Relaxed structures from a DFT study of La on Al's site in a stack of amorphous Al2O3 between W(110) electrodes with 6.2 more O per nm²

They can include metastable forms and reference structures, such as a clean host or a free molecule. Learned potentials proposed many of the starting structures, and made any amorphous part.

A periodic cell (Al65LaO113W80), relaxed in r2SCAN:
259
Lattice="10.3903 0 0 -0.9665 10.9352 0 0.2203 -0.4904 27.9733" pbc="T T T"
W 0.531 2.877 0.016
W 5.189 6.974 0.013
W 2.647 7.667 0.046
W 3.144 2.245 0.107
W 5.65 4.183 0.054
W 9.409 4.632 2.129
W 9.196 7.359 2.142
W 6.53 8.022 2.117
W 8.944 10.089 2.108
W 6.268 10.74 2.125
W 4.598 0.498 2.174
W 1.95 1.189 2.2
W 9.643 1.898 2.153
W 7.029 2.545 2.183
W 4.333 3.249 2.209
W 1.672 3.955 2.159
W 6.764 5.278 2.159
W 4.097 5.976 2.22
W 1.436 6.679 2.165
W 3.859 8.709 2.226
W 1.207 9.407 2.151
W 0.712 0.17 4.405
W 8.463 0.852 4.395
W 5.787 1.535 4.427
W 3.129 2.205 4.426
W 0.471 2.908 4.411
W 8.203 3.594 4.408
W 5.562 4.264 4.428
W 2.891 4.951 4.423
W 0.225 5.642 4.396
W 7.975 6.319 4.376
W 5.32 6.992 4.415
W 2.637 7.698 4.427
W -0.017 8.389 4.39
W 7.724 9.06 4.365
W 5.063 9.742 4.405
W 2.398 10.424 4.449
W 7.031 2.562 6.64
W 1.645 3.923 6.628
W 4.088 5.994 6.644
W 1.443 6.656 6.622
W 9.188 7.358 6.587
W 6.514 8.034 6.58
W 8.933 10.121 6.638
W 6.271 10.787 6.607
W 4.582 0.532 6.716
W 1.93 1.192 6.731
W 9.647 1.9 6.668
W 4.326 3.235 6.667
W 9.415 4.627 6.67
W 6.776 5.289 6.678
W 3.845 8.721 6.664
W 1.217 9.425 6.684
W -0.085 8.323 8.723
W 7.766 9.107 8.704
W 5.585 4.209 8.755
W 2.77 4.866 8.789
W 7.962 6.437 8.838
W 5.349 7.145 8.838
W 5.232 9.765 8.76
W 8.428 0.986 8.882
W 5.729 1.561 8.882
W 3.1 2.264 8.855
W 0.13 5.737 8.871
W 2.563 7.718 8.888
W 0.701 0.23 9.001
W 0.449 2.854 9
W 8.138 3.668 9.008
W 2.388 10.307 9.067
O 4.511 5.495 9.842
O 1.898 6.138 10.097
O 6.755 0.438 10.222
O 9.259 9.449 10.154
O 9.862 4.159 10.318
O 4.194 1.202 10.409
O 9.974 1.347 10.418
O 6.783 6.649 10.389
O 1.999 -0.175 10.494
O 1.987 3.549 10.475
O 7.028 3.793 10.637
O 2.654 8.867 10.808
Al 4.365 8.272 11.025
Al 0.623 4.101 11.666
La 4.003 4.522 11.837
Al 6.859 -0.059 11.895
Al 8.735 9.542 11.865
Al 1.164 9.612 11.867
O 8.546 -0.142 12.178
Al 4.04 1.035 12.215
Al 6.836 6.792 12.206
O 4.947 6.933 12.172
O 8.261 7.941 12.209
O 5.237 9.297 12.183
Al 9.791 1.233 12.449
Al 7.453 3.851 12.451
O 8.081 5.517 12.564
O 0.454 5.56 12.626
O 0.703 8.001 12.559
O 0.613 2.641 12.663
O -0.367 10.452 12.653
O 8.394 2.393 12.829
Al 9.498 6.739 12.796
O 5.703 0.804 12.905
O 3.29 2.43 12.93
O 2.303 10.52 12.904
O 5.753 3.807 12.978
Al 1.814 6.828 13.354
O 2.883 5.453 13.516
Al 4.995 8.186 13.644
O 3.183 8.127 13.837
Al 1.853 2.528 13.906
O 6.441 7.177 14.093
O 9.79 0.979 14.349
Al 2.384 9.586 14.417
O 9.304 7.278 14.539
Al 5.783 0.338 14.644
Al 8.461 2.158 14.692
Al 5.643 3.599 14.723
O 7.444 3.769 14.687
O 5.394 9.547 14.816
Al 0.664 -0.045 15.02
O 2.004 1.162 15.034
O 0.741 9.372 15.091
O 4.935 1.953 15.202
O 1.576 3.772 15.157
O 1.512 6.667 15.192
Al 2.642 5.215 15.299
Al 7.71 7.227 15.304
O 7.186 1.103 15.512
O 4.342 4.574 15.469
O 3.291 10.615 15.486
Al 0.225 7.74 15.638
Al 3.459 1.155 16.087
O 9.224 3.041 16.11
O 7.426 8.662 16.347
Al 7.903 4.219 16.445
Al 0.435 3.559 16.517
O 8.055 5.96 16.477
Al 5.726 9.178 16.534
O 6.245 3.629 16.718
O 0.147 -0.23 16.791
Al 6.165 1.853 16.843
Al 4.611 4.232 17.215
O -0.563 7.86 17.24
O 4.587 8.031 17.21
O 0.219 5.118 17.308
O 2.873 5.269 17.254
O 4.398 2.264 17.516
Al 8.708 9.277 17.499
O 2.741 0.408 17.596
O 1.186 2.485 17.6
O 5.16 10.395 17.798
Al 1.032 0.804 17.945
Al 9.204 6.191 17.961
Al 3.811 6.711 18.084
O 7.178 1.704 18.236
O 5.232 5.559 18.239
O 8.145 4.378 18.399
O 2.421 8.26 18.373
Al 1.518 5.262 18.616
Al 3.859 9.346 18.576
O 7.74 9.922 18.715
Al 3.684 1.269 18.81
Al 7.527 0.159 19.037
O 7.909 6.746 19.167
Al 6.662 5.326 19.29
O 0.235 6.434 19.323
Al 7.822 2.928 19.416
Al 0.994 8.086 19.41
O 2.949 6.059 19.562
O -0.057 9.413 19.589
O 4.228 -0.144 19.714
O 1.03 1.058 19.741
O 6.151 3.573 19.819
O 3.379 2.571 19.945
O 0.921 4.109 19.855
O 4.569 8.315 19.923
O 8.618 1.53 20.113
Al 1.624 2.604 20.343
O 7.008 -0.312 20.744
Al -0.216 5.235 20.831
Al 3.349 7.257 20.781
Al 0.881 -0.344 20.852
Al 7.824 7.13 20.912
Al 4.84 3.187 20.999
O 6.432 5.997 21.005
O 8.803 4.094 21.117
O 1.75 7.973 21.069
Al 5.467 9.041 21.326
Al 4.016 0.059 21.502
Al 8.328 0.618 21.556
O 9.414 6.773 21.572
O 3.897 4.54 21.784
O 9.815 -0.32 21.883
O 2.255 0.16 21.942
O 4.816 1.614 21.913
O 7.144 8.482 21.863
O 1.645 2.743 22.123
O 1.064 5.524 22.064
O 4.352 7.157 22.245
O 3.956 9.628 22.184
O 6.123 3.768 22.363
Al 5.338 5.555 22.388
Al 0.696 7.301 22.382
Al 7.878 3.545 22.486
Al 2.286 4.368 22.502
O 7.602 1.775 22.669
Al 8.472 9.147 23.109
O -0.117 8.669 23.187
Al 5.89 2.042 23.303
Al 1.508 1.328 23.372
Al 3.599 8.406 23.522
O 2.144 7.231 23.709
O 5.875 5.858 24.061
O 7.546 10.444 24.115
O 5.693 0.5 24.246
O -0.006 2.164 24.166
O 8.042 3.883 24.227
O 2.538 4.521 24.238
O 3.063 1.642 24.263
O 8.121 7.804 24.341
O 0.911 -0.065 24.435
O 5.269 8.642 24.36
O 2.52 9.657 24.41
O 5.264 3.135 24.647
O -0.126 5.35 24.654
Al 0.76 9.265 24.743
Al 5.923 10.271 24.821
Al 4.049 0.306 24.896
Al 9.689 3.632 24.907
Al 1.559 6.022 24.91
Al 6.487 7.323 24.903
Al 3.515 3.236 24.988
Al 9.732 0.588 25.071
Al 6.475 4.492 25.198
Al 9.193 6.717 25.369
O 0.389 7.608 25.555
O 7.623 5.861 25.837
O 8.637 1.603 26.131
O 2.711 3.02 26.543
O 5.088 4.901 26.522
O 8.743 10.215 26.518
O 6.853 -0.335 26.586
O 4.239 0.515 26.633
O 10.169 3.615 26.645
O 2.156 5.76 26.581
O 6.319 7.947 26.619
O 1.007 9.7 26.61
W 0.213 7.878 27.729
W 8.613 0.387 27.841
W 8.335 2.959 27.806
W 0.847 -0.207 27.942
W 5.924 1.028 27.935
W 3.192 4.491 27.913
W 0.369 5.254 27.947
W 8.181 5.797 27.875
W 8.083 8.449 27.898
W 2.621 9.791 27.936
W 5.244 9.131 27.959

A periodic cell (Al65LaO113W80), relaxed in r2SCAN:
259
Lattice="10.3903 0 0 -0.9665 10.9352 0 0.2203 -0.4904 27.9733" pbc="T T T"
W 0.457 2.844 0.009
W 5.59 4.153 0.024
W 2.592 7.634 0.029
W 3.074 2.215 0.082
W 4.532 0.467 2.149
W 9.582 1.869 2.135
W 1.606 3.93 2.138
W 9.34 4.598 2.112
W 6.699 5.25 2.125
W 1.367 6.652 2.148
W 9.132 7.331 2.12
W 6.466 7.991 2.086
W 1.141 9.382 2.129
W 8.88 10.059 2.084
W 6.205 10.709 2.102
W 1.885 1.161 2.174
W 6.957 2.512 2.155
W 4.268 3.22 2.18
W 4.029 5.946 2.2
W 3.793 8.681 2.204
W 7.891 6.283 4.343
W 7.647 9.022 4.34
W 0.632 0.138 4.389
W 8.375 0.808 4.368
W 5.709 1.5 4.396
W 3.049 2.176 4.393
W 0.393 2.868 4.389
W 8.127 3.553 4.381
W 5.477 4.231 4.398
W 2.809 4.922 4.407
W 0.154 5.604 4.37
W 5.24 6.952 4.391
W 2.563 7.665 4.404
W -0.086 8.344 4.37
W 4.99 9.701 4.371
W 2.327 10.39 4.411
W 6.45 7.994 6.546
W 6.949 2.515 6.609
W 4.241 3.204 6.626
W 1.579 3.908 6.629
W 9.32 4.561 6.609
W 6.697 5.244 6.619
W 4.014 5.973 6.642
W 1.383 6.606 6.634
W 9.108 7.301 6.554
W 3.786 8.676 6.638
W 8.852 10.067 6.605
W 6.201 10.743 6.594
W 4.515 0.464 6.668
W 1.855 1.146 6.676
W 9.563 1.863 6.653
W 1.132 9.369 6.656
W 5.453 4.147 8.657
W -0.124 8.235 8.676
W 7.701 8.987 8.693
W 8.315 0.881 8.83
W 5.661 1.518 8.839
W 2.997 2.217 8.792
W -0.046 5.551 8.805
W 7.831 6.267 8.771
W 5.283 7.057 8.842
W 5.163 9.65 8.767
W 0.625 0.152 8.93
W 0.332 2.745 8.863
W 2.745 4.756 8.91
W 2.552 7.699 8.876
W 2.378 10.282 8.998
W 8.008 3.553 9.198
O 0.842 7.013 9.965
O 9.183 9.38 10.088
O 6.672 0.36 10.188
O 3.71 6.631 10.178
O 9.937 1.274 10.32
O 10.05 4.115 10.326
O 4.113 1.198 10.361
O 6.578 6.251 10.395
O 0.985 10.649 10.367
O 2.195 4.554 10.82
O 2.677 8.926 10.771
O 7.471 3.561 10.94
Al 4.336 8.21 11.112
Al 0.732 4.229 11.735
La 4.301 4.71 11.784
Al 1.185 9.64 11.834
Al 8.714 9.557 11.8
Al 6.859 -0.058 11.877
O 8.298 7.926 12.137
O 8.545 -0.123 12.17
Al 4.091 1.108 12.191
Al 6.923 6.748 12.218
O 5.207 9.329 12.205
O 5.112 6.987 12.283
Al 9.901 1.196 12.479
O -0.362 10.485 12.489
O 0.744 2.647 12.597
O 0.775 8.072 12.641
Al 7.655 3.844 12.739
O 8.185 5.553 12.665
O 0.486 5.631 12.765
O 5.747 0.847 12.899
O 3.415 2.545 12.883
Al 9.564 6.819 12.876
O 2.3 10.603 12.858
O 8.576 2.357 12.996
O 5.898 3.828 13.05
Al 1.884 6.85 13.374
O 3.006 5.509 13.503
Al 5.107 8.235 13.696
O 3.268 8.184 13.813
Al 1.979 2.591 13.86
O 6.546 7.231 14.179
O 9.921 0.897 14.402
Al 2.441 9.639 14.354
Al 5.87 0.374 14.642
O 9.372 7.404 14.589
O 7.582 3.781 14.726
Al 8.61 2.084 14.789
Al 5.747 3.63 14.774
O 5.501 9.596 14.855
O 2.103 1.24 15.043
O 1.656 3.821 15.127
O 0.831 9.442 15.132
Al 0.792 0.009 15.184
O 5.042 1.98 15.228
O 1.609 6.718 15.217
Al 2.743 5.253 15.276
Al 7.798 7.291 15.38
O 3.357 10.653 15.433
O 4.428 4.597 15.488
O 7.275 1.109 15.555
Al 0.326 7.798 15.673
Al 3.562 1.191 16.081
O 9.337 3.02 16.173
Al 0.552 3.596 16.51
Al 8.015 4.229 16.479
O 8.165 5.975 16.494
O 7.519 8.7 16.453
Al 5.818 9.228 16.578
O 6.337 3.658 16.722
O 0.226 -0.186 16.901
Al 6.252 1.874 16.872
Al 4.685 4.258 17.228
O 4.648 8.086 17.237
O 0.293 5.14 17.31
O 2.944 5.291 17.256
O -0.455 7.893 17.29
O 4.491 2.302 17.533
O 2.83 0.445 17.591
O 1.326 2.551 17.615
Al 8.809 9.303 17.637
O 5.198 10.459 17.815
Al 1.135 0.878 17.976
Al 9.278 6.208 17.978
Al 3.868 6.739 18.079
O 5.296 5.595 18.238
O 7.269 1.745 18.261
O 8.221 4.402 18.424
O 2.458 8.29 18.371
Al 1.582 5.271 18.621
Al 3.899 9.377 18.57
Al 3.773 1.302 18.81
O 7.755 9.937 18.79
Al 7.57 0.203 19.084
O 7.957 6.772 19.168
Al 6.714 5.348 19.29
O 0.275 6.437 19.336
Al 1.009 8.103 19.373
Al 7.894 2.964 19.464
O 2.996 6.086 19.558
O -0.067 9.422 19.558
O 4.262 -0.123 19.721
O 1.059 1.081 19.75
O 6.194 3.595 19.817
O 3.419 2.591 19.942
O 0.959 4.123 19.862
O 4.596 8.349 19.926
O 8.652 1.546 20.167
Al 1.669 2.621 20.347
Al 0.886 -0.337 20.839
O 7.017 -0.278 20.782
Al -0.194 5.242 20.824
Al 3.36 7.302 20.767
Al 7.843 7.153 20.908
Al 4.873 3.208 20.996
O 6.458 6.017 21
O 1.751 8 21.05
O 8.815 4.095 21.107
Al 5.48 9.067 21.334
Al 4.026 0.075 21.501
Al 8.346 0.626 21.603
O 9.426 6.776 21.57
O 3.91 4.551 21.774
O 9.837 -0.318 21.888
O 2.261 0.162 21.934
O 4.827 1.63 21.908
O 7.156 8.497 21.861
O 1.66 2.752 22.124
O 1.076 5.535 22.061
O 4.353 7.171 22.234
O 3.954 9.638 22.184
O 6.132 3.786 22.354
Al 5.342 5.576 22.368
Al 0.705 7.313 22.365
Al 7.881 3.559 22.483
Al 2.302 4.381 22.493
O 7.607 1.794 22.692
Al 8.475 9.149 23.103
O -0.119 8.668 23.18
Al 5.892 2.05 23.301
Al 1.501 1.329 23.364
Al 3.591 8.41 23.513
O 2.142 7.237 23.7
O 5.864 5.866 24.046
O 7.529 10.453 24.083
O 5.678 0.506 24.237
O 3.057 1.646 24.249
O -0.022 2.161 24.152
O 8.033 3.898 24.222
O 2.542 4.532 24.229
O 8.111 7.809 24.336
O 5.264 8.648 24.342
O 0.9 -0.065 24.429
O 2.506 9.654 24.405
O 5.259 3.14 24.632
O -0.139 5.339 24.637
Al 0.746 9.259 24.733
Al 5.91 10.276 24.8
Al 4.034 0.306 24.879
Al 9.677 3.63 24.891
Al 1.542 6.02 24.89
Al 6.473 7.327 24.888
Al 3.511 3.241 24.976
Al 9.715 0.585 25.059
Al 6.457 4.5 25.18
Al 9.176 6.705 25.353
O 0.374 7.589 25.535
O 7.602 5.86 25.825
O 8.591 1.582 26.11
O 2.685 3.01 26.516
O 5.066 4.89 26.494
O 8.692 10.196 26.49
O 6.812 -0.356 26.566
O 4.188 0.492 26.619
O 10.118 3.593 26.632
O 2.099 5.735 26.571
O 6.273 7.921 26.605
O 0.955 9.672 26.598
W 0.158 7.857 27.704
W 8.549 0.361 27.813
W 8.275 2.935 27.787
W 0.787 -0.241 27.927
W 5.868 1.005 27.913
W 3.121 4.459 27.905
W 0.32 5.228 27.931
W 8.136 5.771 27.86
W 8.039 8.432 27.875
W 5.189 9.104 27.936
W 2.571 9.762 27.917
W 5.34 6.464 27.964

A periodic cell (Al66O113W80), relaxed in r2SCAN:
259
Lattice="10.3903 0 0 -0.9665 10.9352 0 0.2203 -0.4904 27.9733" pbc="T T T"
W 5.184 6.974 0.03
W 5.03 9.62 0
W 3.139 2.239 0.12
W 0.518 2.871 0.054
W 5.653 4.176 0.07
W 2.651 7.655 0.066
W 6.536 8.017 2.128
W 8.947 10.088 2.125
W 6.273 10.739 2.145
W 4.6 0.497 2.196
W 1.954 1.191 2.221
W 9.651 1.901 2.18
W 7.026 2.541 2.203
W 4.339 3.25 2.231
W 1.682 3.956 2.187
W 9.41 4.629 2.158
W 6.768 5.275 2.179
W 4.101 5.971 2.248
W 1.439 6.676 2.188
W 9.2 7.357 2.162
W 3.863 8.708 2.245
W 1.209 9.408 2.171
W 0.711 0.175 4.437
W 8.45 0.849 4.422
W 0.482 2.904 4.442
W 8.203 3.59 4.441
W 0.232 5.635 4.416
W 7.964 6.314 4.391
W 5.317 6.982 4.445
W -0.012 8.375 4.411
W 7.723 9.055 4.385
W 5.064 9.734 4.417
W 5.788 1.536 4.456
W 3.138 2.211 4.463
W 5.557 4.257 4.472
W 2.894 4.948 4.466
W 2.64 7.694 4.451
W 2.398 10.426 4.454
W 9.421 4.598 6.637
W 9.193 7.34 6.601
W 6.531 8.034 6.589
W 6.282 10.787 6.64
W 4.598 0.508 6.727
W 1.939 1.18 6.728
W 9.661 1.894 6.704
W 7.02 2.577 6.715
W 4.339 3.255 6.733
W 1.692 3.944 6.699
W 6.776 5.281 6.717
W 4.11 5.975 6.72
W 1.471 6.641 6.677
W 3.858 8.725 6.673
W 1.208 9.418 6.702
W 8.933 10.1 6.657
W -0.05 8.286 8.732
W 7.788 9.037 8.75
W 0.086 5.594 8.816
W 7.938 6.337 8.808
W 5.344 7.115 8.846
W 5.22 9.679 8.796
W 8.411 0.909 8.88
W 5.73 1.535 8.887
W 3.09 2.239 8.858
W 0.464 2.79 8.909
W 2.6 7.733 8.889
W 0.704 0.173 9.017
W 8.204 3.62 9.046
W 5.62 4.214 8.995
W 2.975 4.791 9.088
W 2.406 10.319 9.077
O 0.92 7.028 10.004
O 3.744 6.603 10.118
O 6.756 0.401 10.216
O 9.265 9.419 10.195
O 10.083 4.106 10.348
O 6.553 6.218 10.306
O 4.173 1.217 10.411
O 9.982 1.283 10.425
O 1.029 10.715 10.511
O 7.055 3.647 10.641
O 2.7 8.921 10.814
O 2.45 4.571 11.111
Al 4.335 8.176 11.103
Al 0.793 4.248 11.714
Al 6.864 -0.064 11.894
Al 8.748 9.525 11.909
Al 1.234 9.607 11.893
O 8.228 7.886 12.112
O 8.559 -0.144 12.196
Al 4.07 1.141 12.203
Al 6.8 6.7 12.161
O 5.031 6.968 12.244
O 5.175 9.339 12.192
Al 3.786 4.39 12.291
Al 9.759 1.327 12.37
Al 7.325 3.866 12.468
O 8.07 5.487 12.539
O 0.677 2.677 12.558
O 0.765 8.027 12.598
O 0.444 5.61 12.748
O 8.349 2.426 12.769
O 5.477 4.087 12.812
Al 9.474 6.742 12.819
O -0.347 10.39 12.779
O 5.739 0.896 12.881
O 3.33 2.643 12.865
O 2.341 10.615 12.912
Al 1.867 6.813 13.327
O 2.99 5.424 13.492
Al 5.058 8.201 13.647
O 3.229 8.138 13.82
Al 1.838 2.563 13.863
O 6.484 7.198 14.133
O 9.819 1.088 14.276
Al 2.446 9.603 14.403
O 7.255 3.757 14.507
O 9.312 7.362 14.524
Al 5.789 0.371 14.615
Al 8.422 2.184 14.605
Al 5.485 3.639 14.575
Al 0.687 -0.061 14.818
O 5.424 9.589 14.803
O 2.042 1.171 14.923
O 4.882 1.999 15.114
O 1.566 3.796 15.116
O 0.823 9.384 15.081
O 1.552 6.666 15.161
Al 2.644 5.225 15.3
Al 7.734 7.293 15.315
O 7.169 1.153 15.48
O 4.319 4.596 15.482
O 3.333 10.641 15.495
Al 0.275 7.769 15.608
O 9.154 3.187 15.931
Al 3.447 1.171 16.041
Al 0.374 3.606 16.44
Al 7.836 4.285 16.365
O 8.06 5.995 16.442
O 7.42 8.695 16.372
Al 5.718 9.187 16.521
O 0.166 -0.23 16.646
O 6.242 3.662 16.694
Al 6.174 1.907 16.811
Al 4.62 4.247 17.213
O -0.551 7.875 17.201
O 4.576 8.037 17.183
O 0.215 5.144 17.276
O 2.864 5.269 17.252
Al 8.745 9.323 17.437
O 2.705 0.464 17.546
O 4.417 2.255 17.478
O 1.037 2.482 17.512
O 5.217 10.363 17.829
Al 0.977 0.809 17.865
Al 9.208 6.211 17.941
Al 3.798 6.725 18.074
O 7.192 1.72 18.192
O 5.231 5.582 18.227
O 8.139 4.406 18.364
O 2.44 8.257 18.372
Al 1.511 5.261 18.597
Al 3.883 9.341 18.579
O 7.883 10.063 18.682
Al 3.665 1.269 18.777
Al 7.559 0.179 19.006
O 7.912 6.77 19.154
Al 6.664 5.349 19.275
O 0.24 6.439 19.308
Al 7.814 2.95 19.374
Al 1.018 8.081 19.418
O 2.948 6.058 19.555
O -0.021 9.409 19.587
O 4.221 -0.142 19.683
O 1.039 1.068 19.686
O 6.146 3.589 19.79
O 0.921 4.105 19.834
O 3.379 2.578 19.911
O 4.582 8.306 19.923
O 8.602 1.57 20.104
Al 1.624 2.601 20.333
O 7.037 -0.32 20.709
Al 0.881 -0.324 20.815
Al -0.205 5.241 20.823
Al 3.364 7.241 20.782
Al 7.838 7.134 20.907
Al 4.845 3.192 20.978
O 6.44 6.006 20.996
O 8.81 4.118 21.119
O 1.771 7.967 21.075
Al 5.482 9.048 21.317
Al 4.017 0.062 21.481
Al 8.336 0.631 21.534
O 9.431 6.785 21.561
O 3.904 4.541 21.776
O 9.825 -0.303 21.869
O 2.255 0.172 21.918
O 4.822 1.617 21.891
O 7.157 8.488 21.859
O 1.649 2.745 22.113
O 1.074 5.525 22.056
O 4.36 7.156 22.25
O 3.969 9.637 22.171
O 6.133 3.77 22.346
Al 5.352 5.555 22.384
Al 0.707 7.305 22.384
Al 7.889 3.545 22.48
Al 2.294 4.368 22.499
O 7.607 1.773 22.662
Al 8.482 9.154 23.108
O -0.11 8.668 23.194
Al 5.894 2.044 23.29
Al 1.513 1.327 23.368
Al 3.606 8.412 23.517
O 2.15 7.233 23.716
O 5.89 5.861 24.06
O 7.557 10.447 24.121
O 5.698 0.506 24.245
O 0.003 2.164 24.174
O 8.049 3.88 24.227
O 2.548 4.523 24.235
O 3.072 1.645 24.257
O 8.126 7.806 24.345
O 0.922 -0.065 24.439
O 5.277 8.649 24.361
O 2.527 9.661 24.409
O 5.276 3.143 24.637
O -0.119 5.345 24.663
Al 0.768 9.263 24.75
Al 5.931 10.279 24.823
Al 4.055 0.31 24.902
Al 9.693 3.628 24.922
Al 1.567 6.019 24.917
Al 6.491 7.328 24.909
Al 3.528 3.238 24.984
Al 9.742 0.587 25.08
Al 6.485 4.497 25.196
Al 9.198 6.715 25.371
O 0.393 7.606 25.564
O 7.636 5.856 25.85
O 8.647 1.603 26.145
O 2.75 3.027 26.547
O 5.121 4.899 26.532
O 8.75 10.217 26.529
O 6.86 -0.334 26.592
O 4.237 0.513 26.643
O 2.156 5.756 26.592
O 6.317 7.939 26.63
O 1.011 9.69 26.626
O 10.174 3.61 26.663
W 0.215 7.875 27.734
W 8.337 2.956 27.829
W 8.609 0.382 27.851
W 5.927 1.028 27.948
W 3.187 4.482 27.933
W 8.19 5.791 27.894
W 8.092 8.448 27.913
W 0.849 -0.218 27.964
W 0.379 5.246 27.966
W 2.63 9.786 27.952
